Relaxed structures: P6/mmm LaZn5(11-21) on Pm-3m TiRu(100)

1 cell of LaZn5(11-21) on 5 of TiRu(100), with [2-1-1-3] along [012]; the film is strained by +3.4% and −2.8% in the plane and −0.3% along its normal. The learned potential PET-MAD placed the film on the substrate, for up to three pairs of terminations. DFT then relaxed up to 6 Å on each side of the interface, with the rest of the substrate held and the rest of the film rigid, and the same atoms of each slab alone.

The interface (6 La, 20 Ru, 20 Ti and 30 Zn atoms), relaxed in r2SCAN+rVV10:
76
Lattice="3.0636 6.1272 0 -6.1272 3.0636 0 0 0 38.4" pbc="T T F"
Ti -6.125 3.066 7.108
Ti -3.061 3.066 7.108
Ti 0.002 3.066 7.108
Ti -3.061 6.13 7.108
Ti 0.002 6.13 7.108
Ru -1.531 1.528 8.521
Ru -4.595 4.591 8.521
Ru -1.531 4.591 8.521
Ru 1.532 4.591 8.521
Ru -1.531 7.655 8.521
Ti 0.001 0 10.109
Ti -3.063 3.063 10.109
Ti 0.001 3.063 10.109
Ti -3.063 6.127 10.109
Ti 0.001 6.127 10.109
Ru -1.531 1.531 11.617
Ru -4.595 4.594 11.617
Ru -1.531 4.594 11.617
Ru 1.533 4.594 11.617
Ru -1.531 7.658 11.617
Ti 0 0.001 13.18
Ti -3.067 3.065 13.173
Ti 0.001 3.062 13.181
Ti -3.066 6.126 13.182
Ti 0.002 6.127 13.159
Ru -1.532 1.522 14.637
Ru -1.537 4.599 14.642
Ru -1.53 7.66 14.644
Ru -4.599 4.597 14.658
Ru 1.528 4.589 14.652
Ti -3.063 3.084 16.233
Ti -0.006 6.113 16.198
Ti -0.008 3.05 16.274
Ti -3.082 6.14 16.283
Ti -3.054 9.18 16.272
Ru -1.533 1.508 17.598
Ru -1.527 4.608 17.614
Ru -1.52 7.67 17.631
Ru -4.593 4.606 17.685
Ru 1.494 4.583 17.68
Zn -2.987 3.113 19.055
Zn -3.1 6.275 19.212
Zn -3.003 9.133 19.234
Zn -0.122 2.879 19.273
La 0.034 6.245 19.569
Zn -4.228 4.51 20.608
Zn -1.864 3.178 21.392
Zn -1.742 8.248 21.366
Zn -0.384 1.102 21.625
La 1.284 4.208 21.791
Zn -2.126 5.698 21.762
Zn 0.185 7.213 22.801
Zn -0.837 2.538 23.835
La -3.912 3.992 23.895
Zn -0.872 5.074 23.893
Zn -2.354 7.149 23.897
Zn 2.251 6.143 23.985
Zn 1.204 3.948 25.046
Zn 0.188 1.813 26.18
Zn -1.322 3.861 26.179
Zn -2.828 5.912 26.18
La 0.212 6.923 26.181
Zn -2.852 8.457 26.18
Zn -3.842 3.772 27.315
La 1.276 3.738 28.33
Zn -0.196 0.625 28.423
Zn -1.76 2.657 28.444
Zn -1.814 5.194 28.424
Zn -1.777 7.756 28.445
Zn 0.304 6.652 29.62
Zn -0.606 1.965 30.675
La -3.753 3.494 30.715
Zn -0.757 4.553 30.738
Zn 2.403 5.606 30.745
Zn -2.3 6.507 30.676
Zn 1.402 3.34 31.371

The strained slab of P6/mmm LaZn5(11-21) alone (6 La and 30 Zn atoms), relaxed in r2SCAN+rVV10:
36
Lattice="3.0636 6.1272 0 -6.1272 3.0636 0 0 0 25.6" pbc="T T F"
Zn 0.021 2.322 6.712
Zn -2.983 6.427 6.712
La 0.059 7.413 6.843
Zn -1.458 4.378 6.854
Zn -3.034 8.959 6.854
Zn -4.016 4.32 7.805
Zn -0.429 1.139 9.071
Zn -1.939 3.197 9.092
La 1.135 4.185 9.104
Zn -1.913 5.75 9.071
Zn -1.941 8.303 9.092
Zn 0.146 7.152 10.154
Zn -0.906 5.038 11.341
Zn 2.258 6.093 11.34
Zn -0.867 2.503 11.358
La -3.926 4.053 11.359
Zn -2.379 7.105 11.358
Zn 1.217 3.946 12.476
Zn 0.2 1.811 13.611
Zn -1.31 3.859 13.61
Zn -2.815 5.91 13.61
La 0.224 6.92 13.611
Zn -2.84 8.455 13.61
Zn -3.83 3.77 14.745
La 1.289 3.736 15.76
Zn -0.184 0.623 15.853
Zn -1.747 2.655 15.875
Zn -1.802 5.192 15.855
Zn -1.764 7.754 15.875
Zn 0.317 6.65 17.05
Zn -0.594 1.963 18.106
La -3.74 3.492 18.145
Zn -2.287 6.505 18.107
Zn -0.744 4.551 18.168
Zn 2.416 5.604 18.175
Zn 1.414 3.338 18.802

The interface (6 La, 20 Ru, 20 Ti and 30 Zn atoms), relaxed in r2SCAN+rVV10:
76
Lattice="3.0636 6.1272 0 -6.1272 3.0636 0 0 0 38.4" pbc="T T F"
Ti -6.125 3.066 7.207
Ti -3.061 3.066 7.207
Ti 0.002 3.066 7.207
Ti -3.061 6.13 7.207
Ti 0.002 6.13 7.207
Ru -1.531 1.528 8.619
Ru -4.595 4.591 8.619
Ru -1.531 4.591 8.619
Ru 1.532 4.591 8.619
Ru -1.531 7.655 8.619
Ti 0.001 0 10.207
Ti -3.063 3.063 10.207
Ti 0.001 3.063 10.207
Ti -3.063 6.127 10.207
Ti 0.001 6.127 10.207
Ru -1.531 1.531 11.715
Ru -4.595 4.594 11.715
Ru -1.531 4.594 11.715
Ru 1.533 4.594 11.715
Ru -1.531 7.658 11.715
Ti -3.063 3.065 13.275
Ti -0.003 3.062 13.292
Ti -3.065 6.129 13.289
Ti -0.001 6.128 13.28
Ti 3.062 6.127 13.286
Ru -1.526 1.533 14.724
Ru -1.535 4.599 14.736
Ru -1.533 7.658 14.73
Ru -4.596 4.61 14.757
Ru 1.534 4.599 14.765
Ti -3.06 3.064 16.32
Ti 0.01 3.095 16.407
Ti -3.095 6.143 16.393
Ti 0.012 6.118 16.357
Ti -3.062 9.186 16.37
Ru -1.514 1.531 17.636
Ru -1.536 4.645 17.699
Ru -1.549 7.658 17.672
Ru -4.659 4.512 17.804
Ru 1.494 4.647 17.854
Zn -2.858 2.969 19.124
Zn -0.065 6.465 19.351
Zn -0.349 1.637 19.858
Zn -5.187 2.628 19.877
Zn -0.429 4.101 19.91
La -3.397 5.861 19.874
Zn 1.603 5.603 21.045
La -2.449 2.409 22.132
Zn -0.851 5.593 22.14
Zn 0.565 3.456 22.166
Zn -5.513 3.998 22.163
Zn -2.413 7.604 22.212
Zn -3.435 5.418 23.261
Zn 0.143 2.28 24.423
Zn -4.474 3.296 24.425
Zn -1.362 4.331 24.424
La 1.677 5.341 24.425
Zn -1.387 6.876 24.424
Zn -2.377 2.191 25.555
Zn -0.302 3.623 26.65
Zn -0.277 1.094 26.659
La -3.36 5.139 26.654
Zn -0.338 6.177 26.66
Zn -1.834 8.218 26.653
Zn 1.767 5.081 27.779
La -2.29 1.937 28.905
Zn 0.793 2.937 28.879
Zn -5.377 3.419 28.899
Zn -0.721 4.965 28.896
Zn -2.291 7.014 28.873
Zn -3.27 4.88 30.124
Zn 0.292 1.701 31.105
La 1.85 4.84 31.136
Zn -1.175 6.325 31.105
Zn -4.248 2.735 31.225
Zn -1.208 3.752 31.232

The strained slab of P6/mmm LaZn5(11-21) alone (6 La and 30 Zn atoms), relaxed in r2SCAN+rVV10:
36
Lattice="3.0636 6.1272 0 -6.1272 3.0636 0 0 0 25.6" pbc="T T F"
Zn -2.564 2.73 6.765
Zn -0.464 1.482 7.319
Zn -0.431 6.599 7.32
Zn -4.979 2.666 7.433
Zn -0.594 4.128 7.434
La -3.541 5.661 7.469
Zn 1.609 5.534 8.498
Zn 0.559 3.451 9.702
Zn -5.48 3.976 9.696
Zn -0.976 5.477 9.696
Zn -2.429 7.561 9.701
La -2.436 2.35 9.809
Zn -3.452 5.4 10.835
Zn 0.147 2.257 11.993
Zn -4.47 3.273 11.995
Zn -1.358 4.309 11.994
La 1.681 5.319 11.995
Zn -1.383 6.854 11.994
Zn -2.373 2.168 13.125
Zn -0.273 1.071 14.229
Zn -0.298 3.601 14.22
La -3.356 5.116 14.224
Zn -0.334 6.154 14.23
Zn -1.83 8.195 14.223
Zn 1.771 5.058 15.349
Zn 0.797 2.914 16.448
Zn -2.287 6.991 16.442
La -2.286 1.915 16.475
Zn -5.373 3.397 16.469
Zn -0.717 4.943 16.466
Zn -3.266 4.857 17.694
Zn 0.296 1.678 18.675
La 1.854 4.817 18.706
Zn -1.171 6.302 18.674
Zn -4.244 2.713 18.795
Zn -1.204 3.73 18.802

The interface (6 La, 20 Ru, 20 Ti and 30 Zn atoms), relaxed in r2SCAN+rVV10:
76
Lattice="3.0636 6.1272 0 -6.1272 3.0636 0 0 0 38.4" pbc="T T F"
Ru -1.532 1.531 7.126
Ru -4.595 4.595 7.126
Ru -1.532 4.595 7.126
Ru 1.532 4.595 7.126
Ru -1.532 7.658 7.126
Ti -3.065 3.061 8.357
Ti -0.001 3.061 8.357
Ti -3.065 6.125 8.357
Ti -0.001 6.125 8.357
Ti 3.062 6.125 8.357
Ru -1.532 1.531 10.005
Ru -4.596 4.595 10.005
Ru -1.532 4.595 10.005
Ru 1.532 4.595 10.005
Ru -1.532 7.658 10.005
Ti -3.065 3.063 11.466
Ti -0.002 3.063 11.466
Ti -3.065 6.126 11.466
Ti -0.002 6.126 11.466
Ti 3.062 6.126 11.466
Ru -4.593 4.597 13.049
Ru 1.534 4.602 13.049
Ru -1.53 1.535 13.053
Ru -1.533 4.603 13.055
Ru -1.534 7.661 13.06
Ti -3.063 3.06 14.508
Ti 0 3.08 14.502
Ti -3.054 6.129 14.549
Ti -0.003 6.138 14.519
Ti -6.125 3.063 14.559
Ru -1.525 1.537 16.108
Ru -4.591 4.604 16.078
Ru -1.518 4.592 16.131
Ru 1.535 4.617 16.091
Ru -1.544 7.663 16.166
Ti 0.095 3.018 17.507
Ti -3.145 3.09 17.488
Ti 0.065 6.167 17.522
Ti -3.226 6.182 17.675
Ti 0.019 0.051 17.83
Zn -1.419 4.522 19.016
Zn -1.727 1.926 19.426
Zn -3.775 4.114 19.898
Zn 1.027 3.19 19.987
Zn 0.915 5.666 20.028
La -1.967 7.282 20.193
Zn -0.066 0.972 21.096
La -1.134 3.954 22.173
Zn 0.503 7.123 22.246
Zn -4.101 3.041 22.323
Zn 1.897 4.987 22.27
Zn -4.179 5.529 22.27
Zn -2.096 6.951 23.41
La -0.034 0.717 24.529
Zn -3.098 2.252 24.528
Zn 1.495 3.782 24.527
Zn -3.122 4.798 24.529
Zn -0.01 5.834 24.528
Zn -1.025 3.693 25.658
Zn -2.05 1.552 26.764
Zn 1.075 2.596 26.762
Zn -3.546 3.593 26.756
Zn 1.05 5.126 26.753
La -2.008 6.641 26.758
Zn 0.055 0.456 27.883
Zn -4.003 2.389 28.976
La -0.938 3.44 29.009
Zn 2.145 4.439 28.982
Zn -4.025 4.921 29.002
Zn 0.631 6.468 29
Zn -1.918 6.383 30.227
Zn -2.887 1.7 31.208
La -5.989 3.278 31.24
Zn -4.483 6.267 31.209
Zn -2.896 4.238 31.329
Zn 0.144 5.255 31.336
